Relaxed structures: Fm-3m Cu(111) on R-3c ScBO3(10-14)

13 cells of Cu(111) on 2 of ScBO3(10-14), with [13-4] along [3-2-1-1]; the film is strained by +4.7% and −5.0% in the plane and +0.2% along its normal. The learned potential PET-MAD placed the film on the substrate, for up to three pairs of terminations. DFT then relaxed up to 6 Å on each side of the interface, with the rest of the substrate held and the rest of the film rigid, and the same atoms of each slab alone.

The interface (B28Cu78O84Sc28), relaxed in r2SCAN+rVV10:
218
Lattice="4.7643 7.4911 0 -4.7643 7.4911 0 0 0 44.8" pbc="T T F"
O -3.191 5.293 7.184
O 1.574 5.293 7.184
O -1.577 9.036 7.186
O 3.188 9.036 7.186
O 1.028 2.392 7.826
O -1.031 6.137 7.825
O 3.733 6.137 7.825
O 1.028 9.883 7.826
B -2.423 6.149 7.888
B 2.342 6.149 7.888
B -2.344 9.894 7.888
B 2.42 9.894 7.888
Sc -0.084 0.556 8.031
Sc 0.082 4.303 8.029
Sc -0.084 8.047 8.031
Sc 0.082 11.794 8.029
O -1.724 3.332 8.742
O -3.044 7.076 8.743
O 1.72 7.076 8.743
O -1.724 10.823 8.742
O 0.682 4.567 9.961
O -0.684 8.312 9.961
O 4.08 8.312 9.961
O 0.682 12.058 9.961
O -1.385 5.46 10.733
O 3.379 5.46 10.733
Sc -2.411 7.315 10.721
Sc 2.353 7.315 10.721
O -3.382 9.205 10.735
O 1.382 9.206 10.735
Sc -2.356 11.06 10.721
Sc 2.408 11.06 10.721
B 0.011 1.711 10.757
B -0.014 5.457 10.757
B 0.011 9.202 10.757
B -0.014 12.948 10.757
O -0.684 2.585 11.553
O 0.68 6.331 11.552
O -0.684 10.076 11.553
O 0.68 13.822 11.552
O 1.692 3.858 12.722
O -1.692 7.603 12.722
O 3.072 7.603 12.722
O 1.693 11.349 12.722
Sc 0 2.862 13.533
B -2.382 4.735 13.533
O -1.003 4.735 13.533
B 2.382 4.735 13.533
Sc 0 6.608 13.533
O -3.761 8.481 13.533
B -2.382 8.481 13.533
O 1.003 8.481 13.533
B 2.382 8.481 13.533
Sc 0 10.353 13.533
O -1.003 12.226 13.533
Sc 0 14.099 13.533
O -3.072 5.612 14.344
O 1.692 5.612 14.344
O -1.692 9.358 14.344
O 3.072 9.358 14.344
O 0.69 3.142 15.523
O -0.69 6.888 15.523
O 4.075 6.888 15.523
O 0.69 10.633 15.523
B 0 0.274 16.333
O -1.379 4.019 16.333
B 0 4.019 16.333
Sc -2.382 5.892 16.333
Sc 2.382 5.892 16.333
O -3.385 7.765 16.333
B 0 7.765 16.333
O 1.379 7.765 16.333
Sc -2.382 9.638 16.333
Sc 2.382 9.638 16.333
O -1.379 11.511 16.333
B 0 11.511 16.333
O -0.69 1.151 17.144
O 0.69 4.897 17.144
O -0.69 8.642 17.144
O 0.69 12.388 17.144
O -1.692 6.172 18.323
O 3.072 6.172 18.323
O -3.072 9.918 18.323
O 1.693 9.918 18.323
Sc 0 1.431 19.134
O -1.003 3.304 19.134
Sc 0 5.177 19.134
O -3.761 7.049 19.134
B -2.382 7.049 19.134
O 1.003 7.05 19.134
B 2.382 7.05 19.134
Sc 0 8.922 19.134
B -2.382 10.795 19.134
O -1.003 10.795 19.134
B 2.382 10.795 19.134
Sc 0 12.668 19.134
O 1.692 4.181 19.945
O -1.692 7.927 19.945
O 3.072 7.927 19.945
O 1.692 11.672 19.945
O 0.694 1.726 21.119
O -0.687 5.463 21.122
O 0.689 9.212 21.123
O -0.69 12.957 21.124
O -1.379 2.576 21.934
B -0.001 2.59 21.938
Sc -2.381 4.446 21.92
Sc 2.385 4.455 21.928
O -3.381 6.322 21.926
B 0.009 6.332 21.933
O 1.386 6.327 21.93
Sc -2.385 8.193 21.914
Sc 2.38 8.204 21.933
O -1.385 10.072 21.929
B -0.009 10.077 21.936
B 0.006 13.827 21.935
O 0.677 3.479 22.743
O -0.674 7.219 22.737
O 4.092 7.231 22.736
O 0.673 10.963 22.743
O -1.729 4.691 23.893
O -3.049 8.457 23.877
O 1.712 8.503 23.914
O -1.707 12.23 23.907
Sc 0.006 0.046 24.718
Sc 0.014 3.8 24.731
B -2.389 5.617 24.675
O 1.02 5.671 24.743
B 2.4 5.664 24.698
Sc -0.015 7.527 24.715
B -2.389 9.375 24.668
O -1.012 9.388 24.728
B 2.367 9.392 24.743
Sc -0.003 11.267 24.714
O 0.994 13.13 24.723
O -1.016 1.921 24.805
O 1.638 2.783 25.375
O -1.651 6.513 25.386
O 3.134 6.573 25.403
O 1.622 10.264 25.496
Cu -1.933 6.157 27.419
Cu 3.159 7.25 27.406
Cu -3.067 10.155 27.418
Cu 2.101 11.286 27.411
Cu -0.823 2.073 27.483
Cu 1.277 8.991 27.473
Cu 0.271 13.024 27.51
Cu -0.145 4.397 27.602
Cu 2.405 4.956 27.602
Cu 0.605 6.7 27.582
Cu -3.807 7.842 27.571
Cu -1.192 8.461 27.585
Cu -0.532 10.781 27.622
Cu 0.316 2.931 29.538
Cu -1.573 4.684 29.524
Cu 3.617 5.817 29.547
Cu -3.337 6.41 29.535
Cu 1.812 7.561 29.523
Cu 4.299 8.122 29.523
Cu 2.506 9.864 29.507
Cu 0.715 11.594 29.548
Cu 1.024 5.265 29.603
Cu -0.825 6.975 29.566
Cu -2.632 8.726 29.552
Cu -0.04 9.291 29.583
Cu -1.938 11.003 29.584
Cu 0.712 1.484 31.583
Cu -1.108 3.219 31.567
Cu 1.446 3.792 31.614
Cu -2.94 4.952 31.609
Cu -0.394 5.519 31.594
Cu 2.204 6.099 31.605
Cu -2.216 7.261 31.602
Cu 0.373 7.816 31.581
Cu 2.927 8.406 31.594
Cu -1.466 9.552 31.606
Cu 1.107 10.132 31.597
Cu -0.73 11.856 31.58
Cu -0.004 14.165 31.576
Cu -0.678 1.775 33.652
Cu 0.055 4.08 33.652
Cu 2.62 4.656 33.652
Cu -1.778 5.809 33.652
Cu 0.788 6.385 33.652
Cu 3.353 6.961 33.652
Cu -3.61 7.537 33.652
Cu -1.045 8.114 33.652
Cu 1.521 8.69 33.652
Cu -2.877 9.842 33.652
Cu -0.312 10.418 33.652
Cu 2.254 10.995 33.652
Cu 0.421 12.723 33.652
Cu 0.484 2.641 35.685
Cu -1.348 4.369 35.685
Cu 1.217 4.946 35.685
Cu -3.181 6.098 35.685
Cu -0.615 6.674 35.685
Cu 1.95 7.251 35.685
Cu 4.516 7.827 35.685
Cu -2.448 8.403 35.685
Cu 0.118 8.979 35.685
Cu 2.683 9.556 35.685
Cu -1.715 10.708 35.685
Cu 0.851 11.284 35.685
Cu -0.982 13.013 35.685
Cu -0.915 2.933 37.712
Cu 1.65 3.51 37.712
Cu -2.747 4.662 37.712
Cu -0.182 5.239 37.712
Cu 2.383 5.815 37.712
Cu -2.014 6.967 37.712
Cu 0.551 7.543 37.712
Cu 3.116 8.12 37.712
Cu -3.847 8.696 37.712
Cu -1.282 9.272 37.712
Cu 1.284 9.848 37.712
Cu -0.549 11.577 37.712
Cu 0.185 13.882 37.712

The strained slab of Fm-3m Cu(111) alone (Cu78), relaxed in r2SCAN+rVV10:
78
Lattice="4.7643 7.4911 0 -4.7643 7.4911 0 0 0 24" pbc="T T F"
Cu -0.867 2.078 6.856
Cu -0.135 4.383 6.856
Cu 2.43 4.959 6.856
Cu -1.967 6.111 6.855
Cu 0.598 6.688 6.855
Cu 3.164 7.264 6.854
Cu -3.799 7.84 6.854
Cu -1.235 8.416 6.855
Cu 1.331 8.993 6.856
Cu -3.067 10.145 6.856
Cu -0.502 10.721 6.856
Cu 2.064 11.297 6.856
Cu 0.231 13.026 6.855
Cu 0.307 2.94 8.901
Cu -1.525 4.669 8.9
Cu 1.04 5.245 8.9
Cu 3.605 5.821 8.899
Cu -3.358 6.397 8.899
Cu -0.793 6.974 8.899
Cu 1.774 7.55 8.899
Cu 4.339 8.126 8.899
Cu -2.625 8.702 8.899
Cu -0.06 9.278 8.9
Cu 2.506 9.855 8.9
Cu -1.892 11.007 8.9
Cu 0.673 11.583 8.9
Cu 0.734 1.49 10.947
Cu -1.099 3.218 10.948
Cu 1.467 3.795 10.948
Cu -2.931 4.947 10.947
Cu -0.366 5.523 10.947
Cu 2.2 6.1 10.947
Cu -2.198 7.252 10.947
Cu 0.368 7.828 10.947
Cu 2.933 8.405 10.947
Cu -1.465 9.557 10.947
Cu 1.1 10.133 10.947
Cu -0.732 11.862 10.947
Cu 0.001 14.167 10.947
Cu -0.676 1.781 13.015
Cu 0.057 4.086 13.015
Cu 2.622 4.662 13.015
Cu -1.775 5.815 13.015
Cu 0.79 6.391 13.015
Cu 3.355 6.967 13.015
Cu -3.608 7.543 13.015
Cu -1.042 8.12 13.015
Cu 1.523 8.696 13.015
Cu -2.875 9.848 13.015
Cu -0.31 10.425 13.015
Cu 2.256 11.001 13.015
Cu 0.423 12.73 13.015
Cu 0.486 2.647 15.048
Cu -1.346 4.376 15.048
Cu 1.219 4.952 15.048
Cu -3.178 6.104 15.048
Cu -0.613 6.681 15.048
Cu 1.952 7.257 15.048
Cu 4.518 7.833 15.048
Cu -2.445 8.409 15.048
Cu 0.12 8.986 15.048
Cu 2.685 9.562 15.048
Cu -1.712 10.714 15.048
Cu 0.853 11.291 15.048
Cu -0.98 13.019 15.048
Cu -0.913 2.94 17.075
Cu 1.653 3.516 17.075
Cu -2.745 4.668 17.075
Cu -0.18 5.245 17.075
Cu 2.385 5.821 17.075
Cu -2.012 6.973 17.075
Cu 0.553 7.55 17.075
Cu 3.119 8.126 17.075
Cu -3.845 8.702 17.075
Cu -1.279 9.278 17.075
Cu 1.286 9.855 17.075
Cu -0.546 11.583 17.075
Cu 0.187 13.888 17.075
